Relaxed structures from a DFT study of Al on Si's site at the threading edge (a-type) dislocation in SiC (P63mc)

They can include metastable forms and reference structures, such as a clean host or a free molecule. Learned potentials proposed many of the starting structures, and made any amorphous part.

The defect in the dipole's cell (AlC240Si239, charge -1), relaxed in r2SCAN:
480
Lattice="13.9724 -16.1839 0.0157 16.7774 16.1839 -0.0009 0 0 10.0766" pbc="T T T"
Si 3.008 -3.271 0.006
Si 8.904 -3.333 0.009
Si 11.854 -3.199 0.008
Si 9.944 -0.525 0.007
Si 12.957 -0.445 0.006
Si 16.015 -0.381 0.009
Si 23.304 -0.286 0.031
Si 4.047 2.111 0.009
Si 7.646 2.098 0.022
Si 16.809 13.046 0
Si 4.806 -0.773 0.077
Si 7.112 -0.804 0.112
Si 19.151 -0.238 0.073
C 19.712 2.605 1.842
C 14.843 -13.964 1.899
C 10.426 -11.253 1.891
C 13.495 -11.274 1.898
C 16.628 -11.309 1.907
C 9 -8.593 1.884
C 12.038 -8.606 1.893
C 15.118 -8.586 1.9
C 18.235 -8.562 1.906
C 21.332 -8.541 1.909
C 7.484 -6.01 1.877
C 10.505 -5.963 1.887
C 13.531 -5.905 1.895
C 16.621 -5.841 1.898
C 22.901 -5.762 1.906
C 19.763 -5.724 1.911
C 5.958 -3.473 1.85
C 8.908 -3.367 1.884
C 3.023 -3.264 1.888
C 11.853 -3.225 1.896
C 14.886 -3.165 1.897
C 24.617 -3.085 1.905
C 18.023 -3.05 1.901
C 21.389 -2.944 1.894
C 7.298 -0.763 1.936
C 4.677 -0.681 1.927
C 1.837 -0.493 1.875
C 10.03 -0.547 1.886
C 12.964 -0.457 1.89
C 15.968 -0.391 1.895
C 26.534 -0.414 1.899
C 29.592 -0.444 1.898
C 23.441 -0.319 1.916
C 18.95 -0.127 1.892
C 4.104 2.099 1.896
C 7.501 2.057 1.903
C 10.772 2.213 1.893
C 13.876 2.299 1.883
C 25.484 2.302 1.884
C 28.512 2.251 1.893
C 16.847 2.404 1.865
C 22.599 2.504 1.872
C 5.818 4.816 1.893
C 8.975 4.885 1.901
C 12.1 4.972 1.891
C 15.153 5.039 1.882
C 24.198 5.033 1.876
C 18.146 5.121 1.874
C 21.179 5.139 1.88
C 22.724 7.649 1.879
C 10.47 7.668 1.892
C 13.562 7.697 1.888
C 16.607 7.723 1.883
C 19.649 7.695 1.88
C 21.201 10.216 1.875
C 18.177 10.332 1.884
C 12.057 10.383 1.889
C 15.137 10.379 1.885
C 16.818 13.032 1.887
C 13.765 13.062 1.887
Si 13.206 -14.859 2.528
Si 11.916 -12.163 2.526
Si 15.016 -12.182 2.524
Si 10.498 -9.495 2.525
Si 13.565 -9.494 2.526
Si 16.672 -9.49 2.525
Si 19.789 -9.506 2.525
Si 9.001 -6.861 2.524
Si 5.947 -6.822 2.523
Si 12.031 -6.839 2.525
Si 15.098 -6.783 2.524
Si 18.218 -6.706 2.526
Si 21.328 -6.677 2.531
Si 4.45 -4.251 2.516
Si 7.455 -4.297 2.516
Si 10.423 -4.214 2.522
Si 13.414 -4.118 2.523
Si 16.515 -4.028 2.524
Si 26.139 -4.009 2.534
Si 22.972 -3.936 2.549
Si 19.729 -3.837 2.54
Si 5.978 -1.773 2.511
Si 8.727 -1.624 2.521
Si 3.191 -1.504 2.534
Si 11.568 -1.439 2.52
Si 14.556 -1.374 2.514
Si 24.915 -1.307 2.546
Si 28.001 -1.345 2.532
Si 17.672 -1.246 2.5
Si 5.708 0.978 2.471
Si 9.282 1.174 2.505
Si 2.367 1.256 2.505
Si 12.437 1.319 2.512
Si 15.473 1.391 2.507
Si 23.92 1.445 2.545
Si 26.917 1.356 2.529
Si 18.398 1.534 2.483
Si 4.208 3.916 2.501
Si 7.418 3.895 2.5
Si 10.591 4.017 2.51
Si 13.681 4.089 2.513
Si 25.643 4.067 2.525
Si 16.696 4.163 2.509
Si 22.662 4.237 2.536
Si 19.669 4.304 2.527
Si 8.928 6.723 2.516
Si 12.035 6.776 2.517
Si 15.1 6.811 2.517
Si 18.124 6.849 2.521
Si 21.181 6.847 2.525
Si 24.234 6.762 2.524
Si 19.665 9.415 2.522
Si 10.482 9.49 2.518
Si 13.587 9.483 2.518
Si 16.638 9.474 2.52
Si 15.256 12.149 2.519
Si 18.268 12.08 2.521
Si 17.062 14.806 2.516
Si 21.907 -1.256 2.665
Si 21.111 1.841 2.652
C 5.958 -1.862 4.328
C 13.26 -14.864 4.427
C 11.942 -12.169 4.421
C 15.036 -12.186 4.424
C 10.508 -9.502 4.417
C 13.575 -9.5 4.422
C 16.677 -9.493 4.428
C 19.791 -9.522 4.434
C 9.005 -6.87 4.407
C 12.03 -6.85 4.416
C 5.945 -6.829 4.403
C 15.092 -6.791 4.425
C 18.217 -6.715 4.434
C 21.328 -6.693 4.438
C 4.444 -4.278 4.388
C 7.456 -4.326 4.392
C 10.419 -4.239 4.405
C 13.391 -4.134 4.419
C 16.493 -4.04 4.429
C 26.17 -4.025 4.434
C 19.733 -3.83 4.443
C 8.754 -1.701 4.401
C 3.236 -1.525 4.408
C 11.524 -1.467 4.414
C 14.496 -1.402 4.412
C 28.07 -1.359 4.425
C 17.585 -1.302 4.395
C 21.995 -1.293 4.408
C 25.004 -1.32 4.419
C 5.653 1.058 4.416
C 9.255 1.174 4.422
C 2.408 1.26 4.416
C 12.38 1.308 4.418
C 26.976 1.346 4.422
C 15.406 1.38 4.412
C 23.977 1.418 4.42
C 18.307 1.578 4.393
C 21.126 1.689 4.386
C 4.212 3.925 4.411
C 7.409 3.867 4.414
C 10.576 4.005 4.415
C 13.659 4.074 4.414
C 25.663 4.059 4.419
C 16.672 4.162 4.407
C 22.675 4.228 4.402
C 19.652 4.288 4.403
C 8.922 6.706 4.419
C 12.032 6.761 4.417
C 15.095 6.803 4.411
C 18.118 6.844 4.404
C 21.177 6.842 4.402
C 24.24 6.763 4.408
C 19.663 9.406 4.4
C 10.492 9.467 4.422
C 13.598 9.472 4.415
C 16.646 9.468 4.407
C 15.286 12.137 4.41
C 18.288 12.07 4.401
C 17.12 14.79 4.412
C 22.989 -3.983 4.457
Si 14.873 -13.971 5.047
Si 10.437 -11.265 5.047
Si 13.508 -11.283 5.044
Si 16.633 -11.314 5.04
Si 9.001 -8.603 5.045
Si 12.04 -8.617 5.045
Si 15.118 -8.594 5.043
Si 18.236 -8.571 5.045
Si 21.331 -8.551 5.047
Si 7.48 -6.031 5.043
Si 10.499 -5.981 5.044
Si 13.521 -5.916 5.043
Si 16.612 -5.849 5.045
Si 19.765 -5.731 5.044
Si 5.954 -3.52 5.046
Si 8.897 -3.423 5.049
Si 3.048 -3.28 5.035
Si 11.823 -3.242 5.042
Si 14.854 -3.178 5.042
Si 18.004 -3.064 5.049
Si 4.791 -0.699 5.002
Si 12.894 -0.469 5.047
Si 15.865 -0.38 5.048
Si 23.519 -0.356 5.045
Si 7.492 2.015 5.038
Si 4.103 2.112 5.022
Si 10.746 2.207 5.038
Si 28.546 2.239 5.049
Si 13.835 2.286 5.042
Si 22.599 2.465 5.049
Si 19.731 2.551 5.045
Si 5.817 4.805 5.03
Si 8.966 4.864 5.027
Si 12.091 4.96 5.034
Si 15.142 5.031 5.038
Si 18.144 5.11 5.044
Si 21.179 5.114 5.039
Si 22.72 7.634 5.042
Si 10.473 7.654 5.034
Si 13.565 7.689 5.037
Si 16.61 7.716 5.039
Si 19.65 7.684 5.04
Si 21.198 10.2 5.041
Si 18.187 10.324 5.037
Si 12.072 10.374 5.038
Si 15.152 10.372 5.037
Si 16.852 13.023 5.036
Si 13.802 13.056 5.035
Si 22.917 -5.783 5.055
Si 24.653 -3.087 5.053
Si 21.449 -2.933 5.069
Si 7.27 -1.024 5.099
Si 9.959 -0.563 5.063
Si 1.914 -0.503 5.057
Si 29.658 -0.453 5.054
Si 26.605 -0.427 5.05
Si 18.659 -0.056 5.109
Si 25.514 2.283 5.055
Si 16.795 2.412 5.05
Si 24.2 5.024 5.05
C 14.865 -13.966 6.942
C 13.504 -11.27 6.934
C 16.627 -11.306 6.936
C 10.44 -11.247 6.932
C 9.01 -8.573 6.925
C 12.041 -8.596 6.931
C 15.117 -8.585 6.937
C 18.235 -8.575 6.944
C 21.332 -8.551 6.947
C 7.486 -5.998 6.917
C 10.498 -5.944 6.926
C 13.523 -5.897 6.934
C 16.616 -5.846 6.942
C 19.755 -5.742 6.945
C 5.954 -3.498 6.907
C 8.871 -3.351 6.915
C 3.041 -3.278 6.905
C 11.816 -3.218 6.926
C 14.862 -3.163 6.933
C 18.006 -3.067 6.943
C 24.613 -3.095 6.949
C 5.133 -0.783 6.875
C 6.771 -0.808 6.889
C 2.039 -0.507 6.939
C 9.802 -0.549 6.94
C 12.861 -0.464 6.932
C 15.89 -0.404 6.928
C 23.642 -0.406 6.891
C 26.623 -0.419 6.941
C 29.688 -0.449 6.942
C 18.896 -0.302 6.892
C 4.106 2.115 6.926
C 7.581 2.089 6.936
C 10.789 2.228 6.934
C 28.543 2.249 6.937
C 13.867 2.296 6.932
C 25.519 2.298 6.937
C 16.853 2.375 6.929
C 19.726 2.59 6.901
C 22.633 2.6 6.875
C 5.828 4.797 6.931
C 8.991 4.899 6.923
C 12.106 4.983 6.927
C 15.158 5.036 6.925
C 18.149 5.129 6.919
C 24.217 5.068 6.926
C 21.172 5.181 6.906
C 10.47 7.676 6.93
C 13.567 7.702 6.927
C 16.61 7.731 6.921
C 19.643 7.716 6.915
C 22.724 7.672 6.917
C 21.197 10.225 6.914
C 18.181 10.341 6.916
C 12.06 10.385 6.931
C 15.146 10.386 6.924
C 16.849 13.035 6.92
C 13.783 13.064 6.924
C 22.885 -5.75 6.955
C 21.323 -2.884 6.965
Si 4.579 -2.492 7.546
Si 20.109 0.889 7.537
Si 21.201 3.469 7.541
Si 16.518 -13.109 7.569
Si 13.352 -13.049 7.567
Si 11.987 -10.37 7.565
Si 15.08 -10.389 7.564
Si 18.227 -10.429 7.566
Si 8.966 -10.311 7.567
Si 7.489 -7.715 7.563
Si 10.523 -7.701 7.565
Si 13.567 -7.689 7.564
Si 16.662 -7.667 7.565
Si 19.778 -7.608 7.566
Si 5.957 -5.183 7.564
Si 8.963 -5.097 7.567
Si 11.969 -5.003 7.563
Si 15.026 -4.962 7.562
Si 18.139 -4.882 7.563
Si 24.494 -4.876 7.568
Si 21.318 -4.772 7.57
Si 7.342 -2.547 7.569
Si 10.246 -2.33 7.564
Si 13.257 -2.254 7.561
Si 16.332 -2.193 7.561
Si 26.254 -2.192 7.564
Si 19.524 -2.059 7.553
Si 23.102 -2.074 7.564
Si 3.756 0.341 7.566
Si 8.087 0.337 7.586
Si 0.561 0.446 7.56
Si 11.228 0.452 7.568
Si 14.282 0.517 7.568
Si 25.152 0.515 7.561
Si 28.211 0.478 7.57
Si 17.275 0.613 7.575
Al 22.366 0.811 7.557
Si 5.836 2.928 7.568
Si 9.121 3.092 7.557
Si 12.274 3.193 7.56
Si 27.064 3.168 7.567
Si 15.312 3.263 7.565
Si 24.116 3.323 7.555
Si 18.249 3.396 7.56
Si 7.386 5.774 7.553
Si 10.519 5.86 7.554
Si 13.612 5.918 7.557
Si 16.637 5.98 7.56
Si 19.657 5.997 7.56
Si 22.713 5.952 7.56
Si 21.188 8.51 7.559
Si 8.905 8.593 7.557
Si 12.022 8.593 7.556
Si 15.096 8.616 7.557
Si 18.141 8.597 7.557
Si 19.728 11.16 7.557
Si 13.633 11.287 7.554
Si 16.703 11.266 7.555
Si 18.423 13.903 7.555
Si 15.38 13.962 7.553
C 8.952 -10.308 9.449
C 7.492 -7.696 9.443
C 5.962 -5.151 9.435
C 8.981 -5.078 9.45
C 4.523 -2.477 9.429
C 7.4 -2.504 9.435
C 3.567 0.37 9.435
C 8.284 0.376 9.441
C 11.338 0.475 9.449
C 17.425 0.617 9.443
C 20.385 0.897 9.436
C 15.353 3.279 9.445
C 24.086 3.323 9.435
C 18.283 3.399 9.425
C 21.194 3.529 9.415
C 16.648 5.985 9.444
C 19.659 6.016 9.439
C 22.717 5.976 9.439
C 21.193 8.525 9.441
C 15.092 8.623 9.45
C 18.136 8.605 9.445
C 19.714 11.168 9.446
C 16.686 11.276 9.449
C 18.373 13.915 9.446
C 15.332 13.97 9.449
C 14.435 -15.724 9.46
C 16.491 -13.099 9.472
C 13.317 -13.037 9.463
C 11.975 -10.36 9.458
C 15.071 -10.38 9.466
C 18.227 -10.43 9.473
C 10.524 -7.694 9.453
C 13.569 -7.678 9.461
C 16.666 -7.661 9.467
C 19.776 -7.601 9.473
C 22.877 -7.588 9.475
C 11.985 -4.986 9.458
C 15.043 -4.949 9.461
C 18.15 -4.871 9.467
C 24.476 -4.864 9.47
C 21.315 -4.779 9.476
C 10.297 -2.305 9.453
C 13.308 -2.237 9.458
C 16.383 -2.178 9.463
C 26.206 -2.186 9.467
C 23.025 -2.089 9.475
C 19.576 -2.05 9.478
C 14.379 0.534 9.455
C 25.021 0.548 9.466
C 28.125 0.49 9.462
C 21.998 0.847 9.531
C 5.841 2.886 9.466
C 9.154 3.108 9.465
C 12.313 3.21 9.456
C 27.03 3.184 9.455
C 7.387 5.775 9.46
C 10.529 5.87 9.458
C 13.623 5.93 9.451
C 12.017 8.603 9.454
C 13.615 11.295 9.451
Si 14.811 -13.961 10.086
Si 13.481 -11.264 10.084
Si 16.61 -11.301 10.086
Si 10.414 -11.241 10.083
Si 8.997 -8.575 10.082
Si 12.034 -8.59 10.083
Si 15.113 -8.577 10.083
Si 18.234 -8.568 10.084
Si 21.333 -8.54 10.087
Si 7.485 -5.979 10.082
Si 10.505 -5.94 10.082
Si 13.534 -5.885 10.081
Si 16.628 -5.832 10.08
Si 19.757 -5.737 10.086
Si 22.884 -5.737 10.084
Si 5.954 -3.436 10.065
Si 14.901 -3.143 10.081
Si 24.569 -3.05 10.085
Si 18.046 -3.04 10.079
Si 21.326 -2.904 10.069
Si 1.903 -0.496 10.069
Si 26.488 -0.403 10.087
Si 29.59 -0.439 10.088
Si 10.846 2.241 10.079
Si 13.929 2.31 10.075
Si 25.449 2.309 10.078
Si 28.483 2.255 10.084
Si 16.925 2.384 10.066
Si 22.551 2.516 10.073
Si 19.808 2.57 10.055
Si 5.828 4.797 10.07
Si 9.007 4.913 10.077
Si 12.127 4.996 10.075
Si 15.181 5.048 10.074
Si 24.183 5.046 10.076
Si 18.179 5.123 10.074
Si 21.183 5.186 10.083
Si 10.475 7.688 10.073
Si 13.569 7.714 10.074
Si 16.615 7.733 10.077
Si 19.65 7.723 10.08
Si 22.727 7.678 10.08
Si 21.201 10.243 10.079
Si 18.171 10.344 10.078
Si 12.044 10.405 10.072
Si 15.132 10.395 10.075
Si 13.741 13.08 10.073

The defect in the dipole's cell (AlC240Si239, charge -1), relaxed in r2SCAN:
480
Lattice="13.9724 -16.1839 0.0157 16.7774 16.1839 -0.0009 0 0 10.0766" pbc="T T T"
Si 3.008 -3.272 0.006
Si 8.906 -3.332 0.009
Si 11.857 -3.199 0.008
Si 9.95 -0.525 0.008
Si 12.967 -0.445 0.007
Si 16.031 -0.379 0.012
Si 26.491 -0.404 0.013
Si 23.33 -0.289 0.023
Si 4.047 2.11 0.01
Si 7.648 2.097 0.023
Si 10.85 2.242 0.003
Si 9.008 4.912 0.001
Si 21.185 5.194 0.01
Si 16.808 13.045 0.001
Si 4.808 -0.773 0.076
Si 7.114 -0.804 0.112
Si 19.174 -0.254 0.083
C 19.708 2.599 1.849
C 14.842 -13.965 1.899
C 10.426 -11.252 1.889
C 13.494 -11.275 1.897
C 16.627 -11.312 1.907
C 9 -8.593 1.883
C 12.038 -8.606 1.892
C 15.118 -8.589 1.9
C 18.234 -8.566 1.906
C 21.332 -8.544 1.909
C 7.486 -6.009 1.877
C 10.506 -5.964 1.887
C 13.533 -5.905 1.895
C 16.621 -5.845 1.899
C 22.9 -5.763 1.907
C 19.763 -5.731 1.911
C 5.959 -3.472 1.851
C 8.91 -3.367 1.885
C 3.023 -3.264 1.888
C 11.856 -3.226 1.896
C 14.891 -3.166 1.898
C 18.026 -3.058 1.903
C 24.61 -3.08 1.908
C 21.384 -2.954 1.895
C 7.3 -0.763 1.936
C 4.678 -0.681 1.927
C 1.835 -0.493 1.876
C 10.035 -0.547 1.887
C 12.971 -0.457 1.891
C 15.981 -0.392 1.9
C 26.522 -0.413 1.902
C 29.587 -0.444 1.899
C 23.413 -0.311 1.905
C 18.971 -0.143 1.894
C 4.103 2.099 1.896
C 7.502 2.056 1.904
C 10.773 2.212 1.894
C 13.876 2.299 1.883
C 25.483 2.303 1.881
C 28.51 2.25 1.892
C 16.845 2.402 1.861
C 22.596 2.504 1.851
C 5.818 4.814 1.893
C 8.975 4.884 1.901
C 12.1 4.973 1.891
C 15.153 5.04 1.881
C 24.196 5.033 1.875
C 18.142 5.126 1.868
C 21.18 5.143 1.875
C 10.469 7.668 1.893
C 13.56 7.7 1.887
C 16.606 7.726 1.881
C 19.649 7.696 1.88
C 22.725 7.651 1.877
C 21.201 10.217 1.875
C 18.176 10.333 1.883
C 12.054 10.387 1.889
C 15.135 10.381 1.886
C 16.817 13.033 1.887
C 13.761 13.064 1.888
Si 13.205 -14.86 2.527
Si 11.916 -12.162 2.525
Si 15.015 -12.183 2.523
Si 10.498 -9.494 2.524
Si 13.565 -9.495 2.526
Si 16.671 -9.492 2.526
Si 19.789 -9.51 2.526
Si 9.002 -6.86 2.523
Si 5.948 -6.821 2.523
Si 12.032 -6.839 2.524
Si 15.098 -6.785 2.525
Si 18.217 -6.712 2.527
Si 21.328 -6.682 2.532
Si 4.45 -4.25 2.516
Si 7.456 -4.296 2.516
Si 10.425 -4.214 2.522
Si 13.417 -4.118 2.524
Si 16.517 -4.032 2.525
Si 26.134 -4.006 2.535
Si 22.965 -3.937 2.55
Si 19.726 -3.848 2.541
Si 5.979 -1.772 2.511
Si 8.731 -1.624 2.521
Si 3.191 -1.503 2.534
Si 11.574 -1.439 2.521
Si 14.566 -1.374 2.516
Si 17.686 -1.253 2.509
Si 24.892 -1.301 2.546
Si 27.994 -1.345 2.533
Si 5.707 0.978 2.472
Si 9.284 1.174 2.505
Si 2.366 1.256 2.505
Si 12.44 1.32 2.513
Si 15.475 1.393 2.514
Si 26.915 1.358 2.528
Si 18.39 1.52 2.49
Si 23.912 1.451 2.539
Si 4.207 3.915 2.501
Si 7.419 3.894 2.501
Si 10.592 4.017 2.511
Si 13.682 4.089 2.513
Si 25.642 4.07 2.522
Si 16.699 4.161 2.509
Si 22.656 4.234 2.527
Si 19.665 4.31 2.531
Si 8.929 6.721 2.516
Si 12.035 6.776 2.517
Si 15.1 6.812 2.517
Si 18.122 6.849 2.524
Si 21.181 6.848 2.527
Si 24.232 6.763 2.522
Si 19.664 9.415 2.522
Si 10.48 9.489 2.519
Si 13.585 9.485 2.518
Si 16.637 9.475 2.52
Si 18.267 12.08 2.522
Si 15.254 12.15 2.519
Si 17.059 14.806 2.517
Si 21.862 -1.25 2.66
Si 21.114 1.842 2.659
C 5.96 -1.86 4.328
C 13.259 -14.865 4.426
C 11.941 -12.169 4.42
C 15.035 -12.187 4.424
C 10.508 -9.502 4.415
C 13.574 -9.501 4.421
C 16.676 -9.496 4.428
C 19.791 -9.525 4.435
C 9.005 -6.872 4.407
C 12.031 -6.851 4.416
C 5.948 -6.824 4.402
C 15.093 -6.794 4.425
C 18.218 -6.72 4.434
C 21.329 -6.699 4.439
C 4.445 -4.276 4.388
C 7.459 -4.324 4.392
C 10.421 -4.24 4.406
C 13.395 -4.134 4.419
C 16.496 -4.047 4.43
C 26.162 -4.018 4.435
C 19.737 -3.844 4.444
C 8.758 -1.701 4.402
C 3.236 -1.524 4.408
C 11.531 -1.468 4.415
C 14.51 -1.401 4.413
C 28.059 -1.357 4.426
C 17.616 -1.324 4.404
C 21.983 -1.309 4.403
C 24.979 -1.309 4.429
C 5.651 1.058 4.416
C 9.254 1.174 4.423
C 2.406 1.26 4.416
C 12.374 1.307 4.419
C 26.979 1.347 4.421
C 15.386 1.385 4.417
C 23.994 1.422 4.415
C 18.23 1.515 4.355
C 21.174 1.559 4.357
C 4.211 3.923 4.411
C 7.409 3.866 4.415
C 10.576 4.005 4.415
C 13.657 4.076 4.414
C 25.664 4.06 4.415
C 16.671 4.163 4.405
C 22.666 4.209 4.402
C 19.654 4.352 4.368
C 8.922 6.704 4.419
C 12.031 6.762 4.417
C 15.092 6.806 4.411
C 24.238 6.759 4.406
C 18.109 6.856 4.406
C 21.187 6.852 4.403
C 19.663 9.408 4.4
C 10.491 9.466 4.423
C 13.595 9.477 4.415
C 16.642 9.475 4.407
C 15.281 12.142 4.411
C 18.286 12.072 4.401
C 17.115 14.791 4.412
C 22.987 -3.989 4.457
Si 14.873 -13.972 5.047
Si 10.436 -11.264 5.044
Si 13.507 -11.283 5.044
Si 16.633 -11.316 5.04
Si 8.999 -8.605 5.043
Si 12.04 -8.616 5.044
Si 15.118 -8.596 5.043
Si 18.236 -8.574 5.045
Si 21.332 -8.555 5.048
Si 7.482 -6.029 5.042
Si 10.5 -5.982 5.044
Si 13.523 -5.916 5.044
Si 16.612 -5.853 5.045
Si 19.767 -5.738 5.045
Si 5.955 -3.52 5.046
Si 8.901 -3.423 5.049
Si 3.048 -3.28 5.035
Si 11.827 -3.243 5.042
Si 14.86 -3.177 5.043
Si 18.011 -3.075 5.049
Si 24.641 -3.083 5.05
Si 4.793 -0.698 5.002
Si 12.904 -0.468 5.046
Si 15.886 -0.373 5.041
Si 26.594 -0.423 5.046
Si 23.483 -0.34 5.024
Si 7.493 2.014 5.039
Si 4.103 2.111 5.022
Si 10.746 2.206 5.039
Si 28.548 2.239 5.047
Si 13.829 2.288 5.042
Si 25.52 2.287 5.048
Si 16.798 2.406 5.043
Si 22.578 2.433 5.016
Al 19.723 2.538 5.039
Si 5.817 4.803 5.03
Si 8.967 4.862 5.028
Si 12.092 4.96 5.034
Si 15.144 5.031 5.035
Si 24.192 5.016 5.041
Si 18.154 5.11 5.031
Si 21.165 5.114 5.023
Si 22.721 7.64 5.041
Si 10.474 7.652 5.034
Si 13.563 7.691 5.036
Si 16.607 7.721 5.038
Si 19.649 7.682 5.036
Si 21.198 10.201 5.04
Si 18.186 10.324 5.036
Si 12.068 10.378 5.037
Si 15.149 10.375 5.037
Si 16.85 13.024 5.036
Si 13.797 13.058 5.035
Si 22.916 -5.788 5.055
Si 21.446 -2.946 5.064
Si 7.274 -1.025 5.099
Si 9.965 -0.563 5.063
Si 1.913 -0.503 5.057
Si 29.653 -0.453 5.053
Si 18.684 -0.046 5.094
C 14.863 -13.967 6.942
C 13.502 -11.271 6.934
C 16.626 -11.308 6.936
C 10.438 -11.248 6.93
C 9.006 -8.578 6.923
C 12.041 -8.597 6.931
C 15.116 -8.587 6.937
C 18.234 -8.578 6.944
C 21.333 -8.553 6.947
C 7.487 -5.997 6.917
C 10.498 -5.946 6.925
C 13.525 -5.897 6.934
C 16.617 -5.849 6.943
C 19.755 -5.747 6.946
C 5.955 -3.498 6.907
C 8.874 -3.35 6.915
C 3.041 -3.278 6.905
C 11.82 -3.219 6.927
C 14.867 -3.164 6.934
C 18.01 -3.074 6.944
C 24.598 -3.067 6.949
C 5.133 -0.783 6.876
C 6.774 -0.808 6.889
C 2.035 -0.508 6.939
C 9.808 -0.549 6.94
C 12.872 -0.465 6.932
C 15.911 -0.405 6.925
C 26.598 -0.418 6.938
C 29.677 -0.449 6.942
C 18.942 -0.303 6.892
C 23.549 -0.338 6.912
C 4.104 2.114 6.926
C 7.582 2.088 6.937
C 10.791 2.229 6.935
C 28.539 2.248 6.937
C 13.868 2.297 6.933
C 25.517 2.301 6.933
C 16.857 2.375 6.929
C 22.624 2.545 6.888
C 5.828 4.795 6.932
C 8.992 4.898 6.924
C 12.106 4.984 6.927
C 15.159 5.038 6.923
C 18.153 5.123 6.915
C 24.206 5.056 6.919
C 21.179 5.173 6.899
C 10.469 7.677 6.931
C 13.564 7.707 6.927
C 16.609 7.733 6.921
C 19.646 7.713 6.913
C 22.725 7.673 6.916
C 21.197 10.225 6.913
C 18.181 10.341 6.916
C 12.053 10.396 6.931
C 15.144 10.389 6.925
C 16.846 13.035 6.92
C 13.777 13.068 6.925
C 22.884 -5.749 6.956
C 21.319 -2.888 6.965
C 19.734 2.578 6.985
Si 4.58 -2.492 7.546
Si 22.321 0.847 7.535
Si 16.518 -13.111 7.569
Si 13.351 -13.05 7.567
Si 11.986 -10.37 7.564
Si 15.08 -10.39 7.565
Si 18.227 -10.432 7.566
Si 8.96 -10.316 7.563
Si 7.488 -7.714 7.563
Si 10.521 -7.704 7.564
Si 13.567 -7.69 7.564
Si 16.662 -7.67 7.565
Si 19.778 -7.612 7.567
Si 5.957 -5.183 7.564
Si 8.965 -5.097 7.568
Si 11.971 -5.004 7.563
Si 15.028 -4.963 7.563
Si 18.14 -4.887 7.565
Si 24.487 -4.866 7.569
Si 21.316 -4.779 7.572
Si 7.344 -2.547 7.57
Si 10.25 -2.33 7.564
Si 13.262 -2.254 7.561
Si 16.339 -2.194 7.561
Si 26.25 -2.19 7.567
Si 19.521 -2.067 7.553
Si 23.073 -2.078 7.568
Si 3.755 0.34 7.566
Si 8.09 0.337 7.586
Si 0.557 0.446 7.56
Si 11.235 0.453 7.569
Si 14.295 0.519 7.567
Si 25.147 0.535 7.564
Si 28.202 0.479 7.57
Si 17.289 0.618 7.576
Si 20.109 0.909 7.568
Si 5.837 2.926 7.569
Si 9.124 3.091 7.558
Si 12.276 3.194 7.561
Si 27.066 3.171 7.567
Si 15.316 3.263 7.562
Si 24.118 3.321 7.553
Si 18.254 3.392 7.571
Si 21.185 3.474 7.558
Si 7.387 5.772 7.553
Si 10.52 5.859 7.555
Si 13.613 5.92 7.556
Si 16.642 5.978 7.555
Si 19.657 5.991 7.556
Si 22.709 5.954 7.557
Si 21.188 8.51 7.559
Si 8.905 8.591 7.558
Si 12.019 8.597 7.556
Si 15.095 8.617 7.557
Si 18.142 8.594 7.556
Si 19.728 11.16 7.556
Si 13.631 11.289 7.555
Si 16.702 11.265 7.556
Si 18.422 13.902 7.555
Si 15.377 13.961 7.554
C 8.953 -10.307 9.445
C 7.493 -7.695 9.442
C 5.962 -5.15 9.435
C 8.982 -5.077 9.45
C 4.523 -2.477 9.429
C 7.402 -2.504 9.435
C 3.567 0.368 9.435
C 8.287 0.375 9.442
C 17.446 0.617 9.445
C 22.039 0.86 9.434
C 15.355 3.281 9.442
C 24.095 3.328 9.427
C 18.282 3.404 9.439
C 21.204 3.535 9.427
C 16.648 5.988 9.44
C 19.66 6.016 9.437
C 22.719 5.979 9.434
C 21.194 8.526 9.441
C 15.091 8.626 9.449
C 18.137 8.605 9.444
C 19.714 11.168 9.446
C 16.685 11.276 9.45
C 18.373 13.915 9.447
C 15.33 13.969 9.449
C 14.433 -15.725 9.46
C 16.489 -13.101 9.472
C 13.317 -13.038 9.462
C 11.975 -10.36 9.457
C 15.07 -10.382 9.466
C 18.227 -10.433 9.473
C 10.524 -7.694 9.452
C 13.57 -7.679 9.461
C 16.666 -7.664 9.467
C 19.776 -7.605 9.474
C 22.876 -7.589 9.476
C 11.987 -4.987 9.458
C 15.045 -4.95 9.462
C 18.152 -4.876 9.468
C 24.473 -4.859 9.471
C 21.315 -4.783 9.477
C 10.301 -2.306 9.453
C 13.313 -2.238 9.458
C 16.39 -2.18 9.463
C 26.204 -2.186 9.469
C 19.581 -2.06 9.478
C 23.021 -2.086 9.475
C 11.345 0.475 9.45
C 14.391 0.534 9.455
C 25.025 0.549 9.463
C 28.122 0.489 9.463
C 20.413 0.886 9.451
C 5.84 2.885 9.466
C 9.155 3.108 9.465
C 12.315 3.211 9.457
C 27.032 3.185 9.453
C 7.387 5.773 9.461
C 10.529 5.871 9.459
C 13.622 5.932 9.45
C 12.015 8.606 9.454
C 13.613 11.297 9.452
Si 14.811 -13.962 10.086
Si 13.48 -11.265 10.084
Si 16.609 -11.303 10.087
Si 10.415 -11.239 10.082
Si 8.997 -8.573 10.081
Si 12.035 -8.59 10.082
Si 15.113 -8.579 10.083
Si 18.234 -8.572 10.084
Si 21.333 -8.544 10.088
Si 7.486 -5.977 10.082
Si 10.506 -5.939 10.082
Si 13.536 -5.885 10.082
Si 16.628 -5.835 10.081
Si 19.756 -5.743 10.088
Si 22.882 -5.74 10.085
Si 5.955 -3.435 10.065
Si 14.906 -3.143 10.082
Si 24.567 -3.051 10.087
Si 18.047 -3.046 10.081
Si 21.318 -2.912 10.073
Si 1.902 -0.497 10.069
Si 29.59 -0.44 10.088
Si 13.934 2.312 10.075
Si 25.454 2.314 10.079
Si 28.484 2.255 10.084
Si 16.927 2.388 10.07
Si 22.564 2.538 10.068
Si 19.812 2.573 10.066
Si 5.828 4.795 10.07
Si 12.129 4.996 10.075
Si 15.183 5.049 10.073
Si 18.177 5.127 10.077
Si 24.184 5.053 10.074
Si 10.475 7.687 10.074
Si 13.568 7.715 10.074
Si 16.615 7.733 10.076
Si 19.65 7.722 10.08
Si 22.727 7.681 10.079
Si 21.201 10.243 10.079
Si 18.171 10.343 10.078
Si 12.043 10.407 10.073
Si 15.132 10.395 10.075
Si 13.741 13.08 10.074
